Relaxed surfaces of CoFe8 (R-3)

Miller indices refer to the conventional cell with roughly a = 7.0 Å, c = 7.4 Å. A slab's termination, or an adsorbate's site, needn't be the most stable one. Unless it was free, the lattice is the bulk crystal's, which may come from another functional.

A (2-1-13) slab (6 Co and 48 Fe atoms, net moment 141.7 μB), relaxed in r2SCAN:
54
Lattice="4.734 0 0 -0.4368 10.9605 0 0 0 24.2765" pbc="T T F"
Fe 1.271 0.599 7.124
Fe 3.874 1.868 7.118
Fe 1.646 3.042 7.099
Fe 2.199 5.479 7.1
Fe -0.024 6.638 7.081
Fe 0.39 9.106 7.133
Fe 3.002 10.367 7.074
Co 4.291 4.259 7.211
Fe 2.583 7.921 7.153
Fe 2.579 1.219 9.125
Fe 0.416 2.412 9.145
Fe 2.992 3.658 9.093
Fe 0.845 4.867 9.107
Fe 3.422 6.113 9.129
Fe 1.238 7.302 9.107
Co 3.856 8.52 9.118
Fe 1.733 9.739 9.101
Fe 4.284 10.929 9.096
Fe 1.245 0.601 11.131
Co 3.856 1.819 11.134
Fe 1.736 3.039 11.137
Fe 4.292 4.229 11.122
Fe 2.148 5.481 11.149
Fe 2.566 7.929 11.111
Fe 0.403 9.124 11.12
Fe 2.988 10.372 11.14
Fe -0.018 6.677 11.155
Fe 2.568 1.226 13.122
Fe 0.402 2.422 13.127
Fe 0.814 4.864 13.139
Co 3.428 6.084 13.143
Fe 1.306 7.302 13.146
Fe 3.859 8.491 13.137
Fe 2.992 3.674 13.155
Fe 1.71 9.739 13.156
Fe 4.281 10.935 13.166
Fe 3.862 1.79 15.148
Fe 2.134 5.491 15.132
Fe 1.312 0.601 15.169
Fe 1.705 3.036 15.17
Fe 4.292 4.245 15.184
Fe -0.029 6.684 15.152
Fe 2.563 7.934 15.18
Fe 0.381 9.124 15.175
Co 2.992 10.344 15.159
Co 2.993 3.644 17.066
Fe 1.723 9.757 17.143
Fe 4.264 10.942 17.124
Fe 2.574 1.265 17.196
Fe 0.351 2.424 17.177
Fe 0.904 4.861 17.178
Fe 3.41 6.035 17.159
Fe 1.279 7.304 17.153
Fe 3.846 8.496 17.202

A (10-10) slab (6 Co and 48 Fe atoms, net moment 141.7 μB), relaxed in r2SCAN:
54
Lattice="6.9969 0 0 0 7.4044 0 0 0 24.2975" pbc="T T F"
Fe 3.499 0.034 7.125
Fe 5.863 0.802 7.1
Fe 1.204 1.664 7.123
Fe 5.789 3.272 7.081
Fe 1.125 4.136 7.128
Fe 3.506 4.896 7.116
Fe 1.175 6.594 7.081
Co 3.494 2.464 7.202
Fe 5.842 5.744 7.152
Fe 2.327 0.805 9.147
Fe 4.672 1.655 9.096
Fe 6.996 2.486 9.113
Fe 2.347 3.277 9.114
Fe 4.692 4.13 9.131
Co 0.001 4.935 9.123
Fe 2.312 5.745 9.094
Fe 4.641 6.595 9.131
Fe 0 7.385 9.118
Co 3.499 0 11.141
Fe 5.809 0.806 11.128
Fe 3.498 2.451 11.143
Fe 1.166 4.13 11.12
Fe 3.497 4.955 11.137
Fe 5.854 5.742 11.133
Fe 1.189 6.597 11.149
Fe 1.14 1.663 11.154
Fe 5.831 3.274 11.165
Fe 2.358 0.806 13.144
Fe 2.31 3.276 13.148
Fe 4.664 6.598 13.133
Fe 0.001 0.018 13.154
Fe 4.686 1.663 13.17
Co -0.001 2.468 13.156
Fe 4.641 4.13 13.165
Fe 0.002 4.918 13.161
Fe 2.332 5.742 13.177
Fe 5.823 0.813 15.202
Fe 1.171 1.663 15.15
Fe 3.499 2.488 15.18
Fe 5.854 3.278 15.166
Fe 1.187 4.128 15.203
Co 3.497 4.938 15.175
Fe 5.804 5.743 15.167
Fe 1.152 6.595 15.184
Fe 3.499 7.386 15.185
Co 0.005 0.004 17.096
Fe 4.653 4.128 17.145
Fe 2.295 0.804 17.175
Fe 4.632 1.666 17.197
Fe 0 2.434 17.173
Fe 2.323 3.278 17.217
Fe 6.989 4.977 17.182
Fe 2.374 5.737 17.17
Fe 4.707 6.6 17.217

A (22-43) slab (8 Co and 64 Fe atoms, net moment 193.4 μB), relaxed in r2SCAN:
72
Lattice="6.3785 0 0 2.5409 11.4953 0 0 0 24.1896" pbc="T T F"
Fe 5.724 1.829 7.117
Fe 1.865 6.996 7.145
Fe 3.168 9.522 7.113
Fe 7.002 10.804 7.094
Fe 1.89 0.591 7.152
Fe 3.16 3.159 7.176
Fe 6.984 4.456 7.184
Fe 4.401 5.709 7.156
Co 5.8 8.437 7.185
Fe 3.834 1.259 8.516
Fe 1.234 2.52 8.514
Fe 5.09 3.798 8.5
Co 2.525 5.094 8.491
Fe 6.333 6.415 8.481
Fe 3.826 7.676 8.48
Fe 7.639 8.941 8.517
Fe 5.092 10.213 8.496
Fe 8.908 11.476 8.52
Fe 3.155 3.199 9.944
Fe 7.002 4.481 9.94
Fe 4.433 5.741 9.943
Fe 1.897 7.004 9.925
Fe 1.914 0.624 9.968
Co 5.724 1.903 9.968
Fe 5.722 8.318 9.996
Fe 3.192 9.573 9.974
Fe 6.986 10.84 9.969
Fe 5.091 3.814 11.348
Fe 6.351 0.017 11.375
Fe 3.832 1.292 11.374
Fe 1.245 2.545 11.374
Fe 2.523 5.108 11.396
Fe 6.371 6.385 11.39
Fe 3.786 7.634 11.392
Fe 7.656 8.916 11.389
Co 5.084 10.22 11.381
Fe 1.91 0.631 12.794
Fe 5.721 1.925 12.841
Fe 3.189 3.194 12.815
Fe 6.98 4.447 12.815
Fe 4.461 5.722 12.814
Co 1.891 7.014 12.809
Fe 5.697 8.318 12.801
Fe 3.188 9.6 12.798
Fe 6.982 10.85 12.8
Fe 3.81 1.257 14.249
Fe 1.279 2.539 14.245
Co 5.089 3.836 14.221
Fe 2.519 5.115 14.222
Fe 6.367 6.394 14.22
Fe 3.782 7.662 14.216
Fe 7.631 8.916 14.193
Fe 2.541 11.493 14.246
Fe 5.077 10.23 14.265
Co 1.909 0.645 15.698
Fe 5.722 1.941 15.69
Fe 3.199 3.218 15.676
Fe 6.978 4.48 15.673
Fe 4.445 5.759 15.669
Fe 1.883 7.022 15.693
Fe 5.714 8.293 15.673
Fe 3.148 9.558 15.709
Fe 7.02 10.819 15.709
Fe 0.033 0.03 17.034
Fe 3.828 1.283 17.006
Fe 1.273 2.58 17.014
Fe 2.543 5.148 17.038
Co 7.553 8.797 17.004
Fe 5.109 10.238 17.045
Fe 5.089 3.909 17.073
Fe 6.351 6.43 17.096
Fe 3.807 7.712 17.077

A (10-11) slab (3 Co and 24 Fe atoms, net moment 71.7 μB), relaxed in r2SCAN:
27
Lattice="4.734 0 0 -0.4368 4.7138 0 0 0 27.6229" pbc="T T F"
Fe -0.226 3.516 7.135
Fe 2.079 2.435 7.614
Fe 4.269 1.23 8.047
Fe 1.757 0.135 8.528
Co 3.41 3.761 9.145
Fe 0.818 2.659 9.631
Fe 2.984 1.567 10.16
Fe 0.405 0.448 10.674
Fe 2.12 4.071 11.192
Fe 4.274 2.96 11.751
Fe 1.709 1.873 12.258
Fe 3.858 0.732 12.769
Fe 0.865 4.376 13.292
Co 2.987 3.276 13.811
Fe 0.375 2.177 14.331
Fe 2.552 1.108 14.853
Fe 4.265 4.68 15.365
Fe 1.7 3.593 15.872
Fe 3.854 2.482 16.431
Fe 1.271 1.391 16.949
Fe 3.426 0.272 17.463
Fe 0.422 3.894 17.992
Co 2.564 2.792 18.478
Fe -0.081 1.704 19.095
Fe 2.142 0.609 19.576
Fe 3.895 4.118 20.009
Fe 1.466 3.037 20.488

A (11-20) slab (3 Co and 24 Fe atoms, net moment 72.6 μB), relaxed in r2SCAN:
27
Lattice="4.734 0 0 -0.8735 6.3184 0 0 0 23.5184" pbc="T T F"
Fe 3.272 5.497 7.135
Fe 0.721 1.276 7.168
Fe 2.143 3.304 7.16
Fe 3.001 1.067 8.227
Co -0.434 3.146 8.249
Fe 0.826 5.237 8.172
Fe 0.423 0.656 9.446
Fe 1.682 2.791 9.424
Fe 2.98 4.881 9.398
Fe 2.605 0.339 10.598
Fe 3.862 2.465 10.569
Fe 0.41 4.576 10.607
Co 0 0 11.759
Fe 1.278 2.089 11.762
Fe 2.582 4.229 11.757
Fe 3.451 1.742 12.911
Fe -0.002 3.853 12.95
Fe 1.256 5.98 12.921
Fe 0.88 1.437 14.121
Fe 2.179 3.528 14.094
Fe 3.437 5.662 14.072
Fe 3.034 1.082 15.347
Co 4.295 3.173 15.27
Fe 0.859 5.251 15.292
Fe 0.588 0.822 16.383
Fe 1.718 3.015 16.359
Fe 3.139 5.043 16.35

A (3-1-24) slab (8 Co and 64 Fe atoms, net moment 190.5 μB), relaxed in r2SCAN:
72
Lattice="4.734 0 0 -0.8735 15.3541 0 0 0 25.4399" pbc="T T F"
Fe 4.537 1.096 7.184
Fe 1.231 15.274 7.343
Fe 3.417 14.011 7.395
Fe 0.915 12.82 7.554
Fe 0.351 10.395 7.836
Co 3.007 11.626 7.797
Fe 2.584 9.241 7.993
Fe -0.034 7.966 8.165
Fe 2.13 6.786 8.275
Fe 4.223 5.527 8.487
Fe 1.682 4.361 8.623
Fe 3.808 3.07 8.763
Fe 1.314 1.937 8.921
Co 3.419 0.715 9.19
Fe -0.052 14.882 9.321
Fe 2.122 13.685 9.489
Fe -0.453 12.458 9.608
Fe 1.694 11.251 9.736
Fe 3.85 10.022 9.941
Fe 1.277 8.831 10.064
Fe 3.413 7.583 10.201
Fe 0.854 6.4 10.354
Co 2.97 5.191 10.533
Fe 0.364 3.991 10.694
Fe 2.545 2.814 10.891
Fe -0.029 1.588 11.061
Fe 2.125 0.393 11.23
Fe 3.406 14.517 11.42
Fe 0.839 13.325 11.562
Fe 2.986 12.076 11.68
Fe 0.432 10.896 11.836
Co 2.549 9.684 11.98
Fe -0.063 8.473 12.128
Fe 2.11 7.292 12.295
Fe 4.257 6.051 12.446
Fe 1.69 4.87 12.611
Fe 3.847 3.642 12.829
Fe 1.28 2.461 12.994
Fe 3.427 1.22 13.145
Fe 0.866 0.039 13.312
Co 2.114 14.182 13.46
Fe -0.503 12.97 13.603
Fe 1.677 11.79 13.76
Fe 3.824 10.541 13.878
Fe 1.257 9.349 14.02
Fe 3.412 8.119 14.21
Fe 0.832 6.924 14.379
Fe 2.992 5.698 14.549
Fe 0.439 4.521 14.746
Co 2.567 3.321 14.907
Fe -0.051 2.112 15.086
Fe 2.124 0.929 15.239
Fe 3.387 15.035 15.376
Fe 0.813 13.845 15.499
Fe 2.97 12.616 15.704
Fe 0.383 11.408 15.832
Fe 2.541 10.181 15.951
Fe -0.018 8.985 16.119
Co 2.118 7.797 16.25
Fe 4.223 6.575 16.519
Fe 1.728 5.442 16.677
Fe 3.855 4.151 16.817
Fe 1.314 2.985 16.953
Fe 3.406 1.726 17.165
Fe 0.837 0.546 17.275
Fe 2.08 14.625 17.447
Co 1.657 12.24 17.643
Fe -0.421 13.471 17.604
Fe 3.749 11.046 17.886
Fe 1.246 9.855 18.045
Fe 3.433 8.592 18.097
Fe 1 7.416 18.256

A (41-50) slab (8 Co and 64 Fe atoms, net moment 191.2 μB), relaxed in r2SCAN:
72
Lattice="7.4044 0 0 -2.4681 10.6879 0 0 0 24.3137" pbc="T T F"
Fe 1.514 9.857 7.168
Fe -0.953 9.983 7.219
Fe 3.974 10.023 7.179
Fe 0 7.68 7.568
Co 2.449 7.681 7.649
Fe 4.871 7.709 7.557
Fe 5.742 5.39 7.948
Fe 0.794 5.325 8.008
Fe 3.27 5.41 7.984
Fe 1.646 3.001 8.353
Fe 4.115 3.093 8.352
Fe 6.577 3.088 8.4
Fe 0.054 0.798 8.849
Fe 4.935 0.789 8.819
Co 2.495 0.773 8.859
Fe -1.684 9.158 9.335
Fe 0.783 9.189 9.331
Fe 3.253 9.184 9.308
Fe -0.824 6.853 9.727
Fe 1.646 6.884 9.735
Fe 4.121 6.88 9.763
Fe 2.447 4.579 10.148
Co -0.004 4.582 10.163
Fe 4.95 4.581 10.155
Fe 0.822 2.332 10.597
Fe 3.295 2.302 10.554
Fe 5.757 2.276 10.604
Fe 1.66 0.029 11.049
Fe 4.129 0.012 11.086
Fe 4.129 10.672 11.062
Fe -0.036 8.386 11.52
Fe 2.471 8.388 11.522
Co 4.92 8.391 11.519
Fe 0.798 6.098 11.928
Fe 3.269 6.08 11.956
Fe 5.736 6.126 11.953
Fe -0.801 3.844 12.358
Fe 1.67 3.827 12.386
Fe 4.137 3.798 12.361
Fe -0.003 1.536 12.792
Fe 2.505 1.539 12.794
Co 4.952 1.533 12.795
Fe -1.66 9.912 13.228
Fe 0.808 9.896 13.264
Fe 3.276 9.94 13.252
Fe 1.646 7.593 13.717
Fe 4.116 7.648 13.71
Fe -0.827 7.623 13.76
Fe 0.021 5.346 14.165
Co 2.473 5.342 14.151
Fe 4.922 5.343 14.159
Fe 0.823 3.041 14.579
Fe 5.752 3.044 14.55
Fe 3.293 3.072 14.587
Fe 1.685 0.735 14.982
Fe 6.62 0.74 15.006
Fe 4.152 0.766 14.979
Fe 2.414 9.127 15.464
Fe 4.938 9.136 15.494
Co -0.026 9.151 15.454
Fe 3.295 6.836 15.914
Fe 5.757 6.832 15.962
Fe 0.822 6.924 15.961
Fe -0.802 4.514 16.33
Fe 1.674 4.6 16.306
Fe 4.13 4.535 16.366
Co 0.019 2.243 16.665
Fe 2.468 2.244 16.746
Fe 5.001 2.216 16.756
Fe 0.955 0.068 17.146
Fe 0.953 10.63 17.095
Fe 3.43 10.59 17.135

A (40-41) slab (7 Co and 56 Fe atoms, net moment 167.4 μB), relaxed in r2SCAN:
63
Lattice="6.9969 0 0 3.4984 10.077 0 0 0 24.3008" pbc="T T F"
Fe 6.016 4.5 7.188
Fe 3.631 3.616 7.269
Fe 1.159 2.944 7.469
Fe 5.826 2.07 7.557
Co 3.499 1.261 7.815
Fe 1.207 0.464 7.886
Fe 9.366 9.699 8.033
Fe 7.021 8.925 8.196
Fe 4.707 8.079 8.284
Fe 9.361 7.287 8.506
Fe 7.02 6.43 8.657
Fe 4.628 5.667 8.836
Fe 2.275 4.854 8.948
Co 7.001 4.045 9.241
Fe 4.687 3.268 9.38
Fe 2.345 2.438 9.527
Fe 7.002 1.637 9.693
Fe 4.676 0.824 9.829
Fe 2.336 0.001 10.036
Fe 3.506 9.259 10.157
Fe 8.144 8.488 10.327
Fe 5.808 7.649 10.459
Co 3.496 6.862 10.635
Fe 8.186 6.068 10.811
Fe 5.85 5.242 11.006
Fe 3.497 4.465 11.156
Fe 8.176 3.644 11.341
Fe 5.838 2.819 11.535
Fe 3.502 2.009 11.684
Fe 1.146 1.235 11.848
Fe 5.814 0.393 11.99
Co 6.997 9.683 12.15
Fe 4.681 8.896 12.31
Fe 9.349 8.054 12.453
Fe 6.993 7.28 12.617
Fe 4.657 6.471 12.766
Fe 2.32 5.645 12.96
Fe 6.998 4.824 13.144
Fe 4.645 4.048 13.295
Fe 2.309 3.222 13.489
Co 6.999 2.427 13.666
Fe 4.687 1.641 13.842
Fe 2.352 0.802 13.974
Fe 6.989 0.031 14.144
Fe 8.16 9.289 14.265
Fe 5.819 8.466 14.471
Fe 3.494 7.653 14.608
Fe 8.151 6.852 14.774
Fe 5.808 6.021 14.921
Co 3.495 5.245 15.06
Fe 8.221 4.436 15.353
Fe 5.867 3.622 15.465
Fe 3.475 2.86 15.644
Fe 1.135 2.002 15.795
Fe 5.789 1.211 16.017
Fe 3.474 0.364 16.104
Fe 4.628 9.668 16.268
Fe 9.289 8.825 16.414
Co 6.996 8.029 16.486
Fe 4.669 7.219 16.744
Fe 2.339 6.345 16.832
Fe 6.864 5.673 17.032
Fe 4.479 4.789 17.113

A (14-50) slab (8 Co and 64 Fe atoms, net moment 190.9 μB), relaxed in r2SCAN:
72
Lattice="7.4044 0 0 2.4681 10.6879 0 0 0 24.3344" pbc="T T F"
Fe 3.43 0.652 7.222
Fe 0.974 0.787 7.182
Fe 5.911 0.787 7.198
Fe 2.544 2.994 7.564
Fe 7.41 3.018 7.588
Co 4.969 2.993 7.657
Fe 1.662 5.304 8.027
Fe 4.138 5.273 7.953
Fe 6.602 5.358 7.993
Fe 8.231 7.627 8.337
Fe 3.284 7.577 8.396
Fe 5.753 7.671 8.402
Fe 2.477 9.903 8.832
Fe 7.364 9.896 8.846
Co 4.918 9.907 8.876
Fe 1.692 1.508 9.32
Fe 4.158 1.522 9.33
Fe 6.633 1.502 9.362
Fe 5.764 3.823 9.732
Fe 3.291 3.831 9.768
Fe 8.229 3.79 9.767
Co 2.472 6.102 10.168
Fe 4.922 6.106 10.16
Fe 7.425 6.108 10.168
Fe 4.11 8.402 10.588
Fe 6.582 8.381 10.623
Fe 9.051 8.37 10.564
Fe 0.812 0.01 11.088
Fe 5.747 10.683 11.055
Fe 8.215 10.655 11.083
Fe 2.472 2.299 11.531
Fe 4.976 2.3 11.537
Co 7.423 2.299 11.532
Fe 6.607 4.565 11.946
Fe 1.67 4.61 11.954
Fe 4.138 4.581 11.978
Fe 5.734 6.841 12.38
Fe 3.266 6.87 12.357
Fe 8.202 6.886 12.388
Fe 2.429 9.152 12.797
Fe 4.933 9.152 12.803
Co 7.386 9.152 12.803
Fe 4.125 0.753 13.247
Fe 1.658 0.769 13.279
Fe 6.594 0.796 13.252
Fe 3.294 3.049 13.747
Fe 0.822 3.07 13.711
Fe 5.758 3.081 13.77
Fe 2.482 5.345 14.175
Co 4.932 5.349 14.166
Fe 7.384 5.344 14.166
Fe 4.113 7.62 14.566
Fe 9.045 7.628 14.602
Fe 6.58 7.662 14.567
Fe 3.247 9.929 15.004
Fe 5.712 9.943 15.015
Fe 8.175 9.949 14.973
Co 2.487 1.544 15.458
Fe 4.928 1.548 15.503
Fe 7.444 1.555 15.488
Fe 1.652 3.78 15.932
Fe 4.12 3.874 15.939
Fe 6.578 3.824 15.998
Fe 5.743 6.147 16.307
Fe 8.207 6.094 16.342
Fe 3.267 6.178 16.382
Fe 7.399 8.433 16.746
Co 2.435 8.458 16.677
Fe 4.861 8.457 16.77
Fe 1.506 0.111 17.112
Fe 8.898 10.664 17.137
Fe 6.43 10.665 17.153

A (13-41) slab (7 Co and 56 Fe atoms, net moment 167.4 μB), relaxed in r2SCAN:
63
Lattice="6.3785 0 0 -1.8926 10.01 0 0 0 25.3823" pbc="T T F"
Fe -0.701 9.946 7.171
Fe 1.232 2.686 7.358
Fe 1.189 5.548 7.529
Fe 1.185 8.326 7.657
Co 3.115 1.212 7.861
Fe 3.155 4.113 7.939
Fe 3.171 6.928 8.091
Fe 3.178 9.788 8.258
Fe 5.077 2.596 8.403
Fe 5.125 5.476 8.647
Fe -1.252 8.265 8.834
Fe 0.582 1.148 9.1
Fe 0.617 3.967 9.253
Co 0.636 6.835 9.435
Fe 0.65 9.697 9.589
Fe 2.569 2.526 9.759
Fe 2.549 5.389 9.949
Fe 2.554 8.226 10.101
Fe 4.487 1.077 10.332
Fe 4.486 3.898 10.484
Fe 4.455 6.766 10.688
Fe 4.47 9.573 10.891
Co -0.005 2.448 11.076
Fe 0 5.319 11.239
Fe 0.024 8.137 11.414
Fe 1.894 0.989 11.602
Fe 1.896 3.824 11.759
Fe 1.942 6.686 11.969
Fe 1.944 9.513 12.142
Fe 3.811 2.373 12.339
Fe 3.83 5.188 12.511
Co 3.838 8.062 12.691
Fe 5.738 0.926 12.871
Fe -0.622 3.74 13.043
Fe -0.647 6.61 13.24
Fe -0.645 9.438 13.413
Fe 1.293 2.289 13.623
Fe 1.295 5.124 13.78
Fe 1.273 7.986 13.968
Fe 3.189 0.794 14.143
Co 3.195 3.665 14.307
Fe 3.205 6.551 14.491
Fe 3.22 9.358 14.694
Fe 5.082 2.215 14.898
Fe 5.081 5.036 15.05
Fe -1.258 7.898 15.281
Fe 0.64 0.724 15.433
Fe 0.62 3.588 15.623
Fe 0.647 6.426 15.794
Co 0.661 9.288 15.947
Fe 2.572 2.147 16.129
Fe 2.607 4.965 16.283
Fe 2.549 7.858 16.549
Fe 4.442 0.638 16.735
Fe 4.49 3.517 16.979
Fe 4.497 6.335 17.124
Fe 4.504 9.196 17.291
Fe 0.034 2.001 17.443
Co 0.074 4.901 17.522
Fe 0.112 7.797 17.725
Fe 2 0.565 17.853
Fe 1.957 3.427 18.025
Fe 1.997 6.178 18.212

A (01-12) slab (4 Co and 32 Fe atoms, net moment 95.2 μB), relaxed in r2SCAN with the first 14 atoms held:
36
Lattice="4.734 0 0 0 6.9969 0 0 0 26.4218" pbc="T T F"
Fe 4.701 3.498 10.896
Fe 2.552 4.689 11.283
Fe 0.373 5.829 11.616
Co 2.987 0 11.965
Fe 0.867 1.167 12.313
Fe 3.421 2.308 12.646
Fe 1.273 3.498 13.033
Fe 3.841 4.639 13.388
Fe 1.696 5.857 13.7
Fe 4.264 0 14.055
Fe 2.115 1.191 14.443
Fe 4.67 2.331 14.775
Co 2.55 3.498 15.124
Fe 0.43 4.666 15.472
Fe 0.006 4.6 7.186
Fe 2.521 5.785 7.454
Fe 0.406 6.965 7.771
Fe 2.989 1.2 8.078
Fe 0.812 2.362 8.429
Co 3.412 3.483 8.807
Fe 1.292 4.653 9.172
Fe 3.844 5.816 9.485
Fe 1.713 0.017 9.865
Fe 4.278 1.147 10.211
Fe 2.128 2.356 10.537
Fe 2.978 5.801 15.819
Fe 0.823 6.986 16.21
Fe 3.401 1.136 16.556
Fe 1.258 2.373 16.858
Fe 3.828 3.501 17.181
Fe 1.71 4.716 17.691
Fe 4.201 5.802 18.002
Co 2.1 0.058 18.219
Fe 4.727 1.206 18.64
Fe 2.492 2.387 18.893
Fe 0.218 3.551 19.246

A (20-25) slab (8 Co and 64 Fe atoms, net moment 192.1 μB), relaxed in r2SCAN:
72
Lattice="6.9969 0 0 3.4984 11.241 0 0 0 24.6488" pbc="T T F"
Fe 8.294 10.673 7.185
Fe 3.621 1.681 7.296
Fe 2.488 3.924 7.468
Fe 8.148 6.096 7.584
Co 7.095 8.33 7.817
Fe 5.912 10.495 7.84
Fe 1.205 1.425 7.898
Fe 7.054 3.616 8.105
Fe 5.791 5.745 8.249
Fe 4.763 8.018 8.342
Fe 3.495 10.141 8.518
Fe 5.85 1.117 8.668
Fe 4.668 3.327 8.817
Co 3.499 5.478 9.004
Fe 2.39 7.631 9.088
Fe 8.183 9.776 9.331
Fe 3.529 0.715 9.472
Fe 2.337 2.876 9.583
Fe 8.193 5.089 9.722
Fe 7.009 7.254 9.882
Fe 1.152 0.394 10.15
Fe 5.831 9.454 10.061
Co 7.005 2.549 10.309
Fe 5.853 4.712 10.471
Fe 4.667 6.896 10.573
Fe 3.499 9.062 10.772
Fe 5.83 0.001 10.931
Fe 4.702 2.203 11.06
Fe 3.503 4.364 11.205
Fe 2.329 6.549 11.38
Fe 8.142 8.714 11.53
Co 7.004 10.881 11.677
Fe 2.364 1.793 11.821
Fe 8.165 3.97 11.935
Fe 6.992 6.154 12.128
Fe 5.805 8.324 12.263
Fe 4.69 10.554 12.386
Fe 7.002 1.482 12.521
Fe 5.828 3.667 12.714
Fe 4.633 5.843 12.828
Co 3.492 7.997 12.972
Fe 9.35 10.163 13.119
Fe 4.667 1.087 13.269
Fe 3.494 3.272 13.444
Fe 2.295 5.434 13.588
Fe 8.164 7.635 13.717
Fe 6.996 9.815 13.877
Fe 2.33 0.741 14.075
Fe 1.144 2.924 14.178
Co 6.988 5.088 14.34
Fe 5.845 7.243 14.499
Fe 4.664 9.424 14.588
Fe 6.985 0.382 14.767
Fe 5.8 2.548 14.927
Fe 4.659 4.761 15.066
Fe 3.468 6.922 15.176
Fe 9.309 9.101 15.318
Fe 4.606 0.005 15.561
Co 3.498 2.159 15.645
Fe 2.329 4.309 15.832
Fe 8.143 6.519 15.981
Fe 7.001 8.736 16.13
Fe 5.733 10.859 16.306
Fe 1.206 1.891 16.399
Fe 6.94 4.021 16.543
Fe 5.791 6.211 16.751
Fe 4.584 8.383 16.809
Co 3.4 10.548 16.832
Fe 5.846 1.54 17.064
Fe 4.509 3.712 17.18
Fe 3.376 5.955 17.353
Fe 9.198 8.204 17.464

A (3-1-21) slab (5 Co and 40 Fe atoms, net moment 120.4 μB), relaxed in r2SCAN with the first 17 atoms held:
45
Lattice="4.734 0 0 1.3103 10.1027 0 0 0 24.8318" pbc="T T F"
Co 4.734 2.423 10.474
Fe 1.308 8.511 10.687
Fe 1.291 4.446 10.943
Fe 1.277 0.462 11.198
Fe 2.557 6.521 11.446
Fe 2.614 2.5 11.69
Fe 3.894 8.559 11.938
Fe 3.88 4.575 12.193
Fe 3.863 0.51 12.449
Co 5.171 6.598 12.662
Fe 0.435 2.583 12.875
Fe 1.728 8.621 13.131
Fe 1.714 4.637 13.386
Fe 1.683 0.593 13.634
Fe 3.051 6.675 13.878
Fe 3.02 2.632 14.126
Fe 4.317 8.751 14.381
Fe 2.912 8.308 7.258
Fe 2.948 4.287 7.477
Fe 3.074 0.265 7.63
Fe 4.417 6.349 7.803
Fe 4.409 2.303 8.053
Co 5.544 8.381 8.347
Fe 0.788 4.356 8.575
Fe 0.834 0.253 8.718
Fe 2.152 6.383 8.89
Fe 2.133 2.343 9.121
Fe 3.45 8.428 9.516
Fe 3.429 4.388 9.761
Fe 3.437 0.415 9.995
Fe 4.74 6.444 10.254
Fe 4.305 4.686 14.641
Co 4.297 0.653 14.852
Fe 0.89 6.76 15.056
Fe 0.863 2.692 15.306
Fe 2.143 8.805 15.712
Fe 2.137 4.763 15.935
Fe 2.182 0.796 16.093
Fe 3.52 6.775 16.266
Fe 3.524 2.798 16.565
Fe 4.593 8.843 16.811
Co 4.727 4.84 16.945
Fe 4.715 0.721 17.194
Fe 1.311 6.872 17.364
Fe 1.265 2.863 17.6
